Relaxed structures from a DFT study of an O vacancy in a stack of amorphous Ta2O5 between TiN(001) electrodes

They can include metastable forms and reference structures, such as a clean host or a free molecule. Learned potentials proposed many of the starting structures, and made any amorphous part.

A periodic cell (N65O100Ta40Ti65, net moment 0.5 μB), relaxed in HSE06:
270
Lattice="10.79 0 0 0 10.79 0 -0.1678 -0.109 26.7477" pbc="T T T"
N 1.411 1.344 0.045
N 5.547 2.135 0.035
Ti 1.066 3.469 0.036
N 3.05 3.805 0.041
Ti 2.716 5.831 0.004
N 10.496 9.645 0.018
Ti 5.955 0.01 0.088
N 8.025 0.493 0.093
Ti 10.083 0.857 0.058
Ti 7.657 2.526 0.112
Ti 5.077 4.293 0.085
N 7.206 4.677 0.098
N 0.567 5.476 0.068
N 4.707 6.314 0.088
Ti 6.694 6.683 0.109
Ti 0.138 7.523 0.122
Ti 4.25 8.349 0.139
Ti 8.488 9.321 0.107
Ti 1.736 10.132 0.13
N 3.872 10.481 0.171
Ti 9.656 3.063 2.025
Ti 8.871 7.071 2.027
Ti 6.309 8.843 2.033
N 10.105 0.927 2.123
N 3.464 1.766 2.125
Ti 5.543 2.135 2.109
N 0.981 3.417 2.09
N 5.137 4.23 2.131
N 9.277 5.069 2.124
Ti 0.545 5.524 2.137
N 2.64 5.896 2.117
N 6.769 6.734 2.116
N 0.161 7.572 2.132
Ti 2.249 7.988 2.119
N 8.438 9.213 2.099
Ti 10.535 9.609 2.144
N 1.805 10.053 2.144
N 5.963 0.098 2.176
Ti 8.024 0.54 2.205
Ti 1.419 1.317 2.186
N 7.602 2.578 2.152
Ti 3.066 3.824 2.177
Ti 7.212 4.625 2.16
Ti 4.709 6.287 2.161
N 4.289 8.393 2.185
Ti 3.863 10.503 2.185
Ti 0.117 7.566 4.139
N 1.394 1.347 4.239
N 5.55 2.164 4.249
Ti 7.631 2.547 4.184
N 9.695 3.009 4.207
Ti 0.987 3.409 4.178
N 3.049 3.828 4.231
Ti 5.103 4.288 4.213
N 7.214 4.667 4.216
N 4.713 6.323 4.241
Ti 6.776 6.792 4.238
N 8.876 7.153 4.206
N 2.216 7.979 4.245
Ti 4.333 8.346 4.247
N 6.384 8.813 4.234
Ti 8.467 9.251 4.171
Ti 1.77 10.07 4.196
Ti 5.979 0.051 4.324
N 8.041 0.506 4.26
Ti 10.117 0.943 4.294
Ti 3.454 1.792 4.314
Ti 9.297 5.05 4.327
N 0.561 5.497 4.258
Ti 2.654 5.879 4.301
N 10.521 9.639 4.287
N 3.879 10.473 4.284
Ti 8.022 0.526 6.327
Ti 1.415 1.323 6.29
N 7.638 2.59 6.339
Ti 9.67 3.05 6.348
Ti 3.039 3.833 6.286
N 5.127 4.261 6.321
Ti 7.234 4.641 6.274
N 9.268 5.097 6.345
N 6.802 6.755 6.341
Ti 8.858 7.134 6.345
N 0.149 7.565 6.345
Ti 2.208 7.996 6.343
N 1.807 10.065 6.335
N 5.972 0.094 6.384
N 10.117 0.926 6.38
N 3.477 1.766 6.368
Ti 5.583 2.146 6.391
N 0.968 3.423 6.372
Ti 0.527 5.547 6.373
N 2.641 5.918 6.354
Ti 4.73 6.387 6.354
N 4.311 8.404 6.383
Ti 6.415 8.871 6.372
N 8.457 9.225 6.383
Ti 3.897 10.45 6.386
Ti 10.547 9.567 6.458
Ti 5.148 4.39 8.328
N 7.203 4.667 8.286
Ti 9.236 5.058 8.35
Ti 6.139 0.05 8.414
Ti 10.117 1.025 8.414
N 1.402 1.363 8.4
Ti 3.348 1.914 8.374
N 5.562 2.227 8.448
N 3.034 3.858 8.37
Ti 2.703 5.878 8.35
Ti 6.764 6.767 8.439
N 8.878 7.16 8.412
N 2.237 7.985 8.388
Ti 1.783 10.031 8.432
N 8.064 0.543 8.456
Ti 7.693 2.658 8.483
N 9.714 3.019 8.458
Ti 0.949 3.351 8.466
N 4.702 6.325 8.495
Ti 0.149 7.563 8.512
Ti 4.34 8.288 8.488
N 6.401 8.803 8.488
N 10.498 9.661 8.467
N 3.903 10.497 8.495
N 0.583 5.463 8.59
Ti 8.43 9.164 8.566
O 5.834 0.314 10.436
O 3.635 1.727 10.411
O 4.856 4.095 10.377
O 6.753 6.196 10.398
Ta 5.715 2.275 10.49
O 9.361 5.127 10.491
Ta 10.704 9.49 10.521
O 1.846 10.05 10.504
Ta 3.718 10.567 10.477
O 7.389 3.234 10.624
O 0.869 3.433 10.635
O 0.282 7.511 10.61
O 10.429 0.818 10.659
Ta 0.519 5.584 10.701
O 4.296 8.705 10.672
O 8.706 9.234 10.675
O 2.509 5.627 10.784
Ta 7.74 5.25 11.534
Ta 4.069 5.07 11.774
Ta 0.446 2.029 11.886
O 4.554 6.741 12.325
O 8.238 6.999 12.322
O 5.525 2.028 12.406
O 4.341 10.567 12.498
O 6.093 4.657 12.63
O 0.165 5.275 12.586
O 10.363 9.357 12.553
O 1.488 0.701 12.675
Ta 4.335 8.587 12.729
Ta 8.365 8.825 12.656
O 6.397 9.211 12.746
O 9.8 2.514 12.976
O 2.483 8.827 12.974
O 8.048 0.164 13.169
Ta 6.098 0.464 13.24
O 3.45 4.094 13.169
O 8.437 4.589 13.572
O 1.288 3.205 13.652
Ta 1.106 9.923 13.851
Ta 10.48 4.229 14.119
O 7.163 2.264 14.27
Ta 6.729 4.21 14.409
O 8.748 8.516 14.495
O 10.392 0.242 14.583
O 4.57 8.181 14.573
Ta 8.849 1.247 14.729
O 0.57 8.388 14.889
O 5.55 0.113 14.959
Ta 2.798 3.834 15.026
O 6.234 6.004 14.96
O 10.078 5.934 15.062
O 4.976 3.617 15.275
O 3.463 5.688 15.293
O 2.104 10.481 15.342
O 9.597 2.933 15.525
O 2.941 2.084 15.724
O 1.018 4.264 15.742
Ta 9.919 7.607 15.739
Ta 4.774 6.873 15.907
O 7.904 0.317 16.002
O 7.198 4.102 16.501
O 8.169 7.366 16.779
Ta 6.081 10.654 16.835
Ta 2.222 0.76 16.914
O 0.594 1.624 16.985
O 5.471 8.777 16.974
O 5.797 1.77 17.231
Ta 5.442 3.575 17.226
O 3.506 3.928 17.319
O 3.426 7.341 17.286
Ta 10.54 3.396 17.379
O 9.369 4.967 17.521
O 5.726 5.791 17.468
O -0.034 7.839 17.518
O 4.105 10.71 17.458
Ta 7.703 5.862 17.649
O 1.901 9.761 17.899
Ta 3.677 8.889 18.224
O 1.175 3.972 18.377
O 7.208 10.492 18.363
O 10.038 10.241 18.466
O 2.478 1.622 18.839
O 9.618 2.683 18.824
Ta 0.442 8.821 19.064
O 5.134 3.638 19.161
Ta 2.906 3.671 19.178
O 7.843 6.391 19.455
O 2.4 8.134 19.698
O 4.912 8.91 19.669
Ta 8.555 10.331 19.675
O 2.8 5.319 19.984
O 9.422 8.583 20.038
O 0.342 7.07 20.259
O 1.039 10.428 20.297
O 5.897 1.033 20.429
O 9.664 4.839 20.592
Ta 2.12 1.03 20.746
O 9.087 0.992 20.721
Ta 9.302 2.927 20.747
O 7.487 3.213 20.731
Ta 9.285 6.65 20.726
O 3.616 2.674 20.787
O 1.085 2.885 20.858
O 7.29 9.574 20.898
Ta 5.571 2.825 21.056
Ta 5.455 10.056 21.05
O 3.594 -0.005 21.192
Ta 2.169 6.751 21.194
O 5.537 4.482 22.126
O 3.781 6.457 22.126
O 1.084 5.4 22.163
O 8.892 6.849 22.509
O 9.806 2.996 22.629
O 1.493 1.309 22.667
Ta 1.288 3.617 22.747
O 1.836 7.982 22.677
O 5.442 9.211 22.711
O 5.52 1.96 22.758
O 10.349 9.851 22.75
O 3.015 3.931 23.118
Ta 4.579 5.331 23.485
Ta 0.446 0.126 23.758
O 5.772 6.682 24.201
Ta 9.024 6.948 24.516
Ta 2.113 7.839 24.545
O 7.842 8.503 24.48
Ta 5.883 8.758 24.535
Ta 5.434 1.919 24.649
O 0.592 3.396 24.573
O 8.994 5.011 24.589
O 7.471 2.464 24.732
Ta 9.321 3.038 24.664
O 2.802 6.059 24.696
O 0.041 7.403 24.718
O 5.846 -0.043 24.789
O 9.902 1.048 24.752
O 3.59 1.597 24.84
O 5.085 3.943 24.794
O 3.935 8.471 24.797
O 1.589 9.804 24.792
N 8.685 7.047 26.622
Ti 3.242 1.625 26.665
N 9.544 2.896 26.708
Ti 9.056 4.952 26.708
N 2.023 7.857 26.718
N 6.168 8.643 26.66
